Relaxed point defects in MoNb7Co8Sn8 (F-43m)

Each is one defect in a periodic cell, named by the atoms that it adds and removes. Nearby atoms may have rearranged, and its site needn't be the most stable one. Unless it was free, the lattice is the bulk crystal's, which may come from another functional.

One interstitial H atom (Co8HMoNb7Sn8), relaxed in r2SCAN with the lattice free:
25
Lattice="5.9499 -5.9499 0.0315 0.0315 -5.9499 5.9499 -5.9499 0.0315 -5.9499" pbc="T T T"
Mo -5.83 -0.088 -5.83
H -4.859 -1.059 -4.859
Sn -2.979 -2.939 -2.978
Sn -0.011 -5.907 -2.902
Co -1.5 -4.418 -1.5
Co 1.49 -7.408 -1.443
Sn 0.008 -8.968 0.008
Nb 2.967 -8.885 0.029
Sn -2.903 -5.907 -0.011
Sn 3.05 -5.926 0.008
Sn -0.011 -3.015 -0.011
Nb 0.052 -5.97 0.052
Co 1.508 -10.398 1.508
Co -1.443 -7.408 1.49
Co 4.48 -7.426 1.508
Co 1.49 -4.475 1.49
Nb 2.999 -11.869 2.999
Nb 0.029 -8.885 2.967
Sn 2.976 -8.894 2.976
Nb 5.951 -8.917 2.999
Nb 2.967 -5.947 2.967
Sn 0.008 -5.926 3.051
Co 4.423 -10.341 4.424
Co 1.508 -7.426 4.48
Nb 2.999 -8.917 5.951
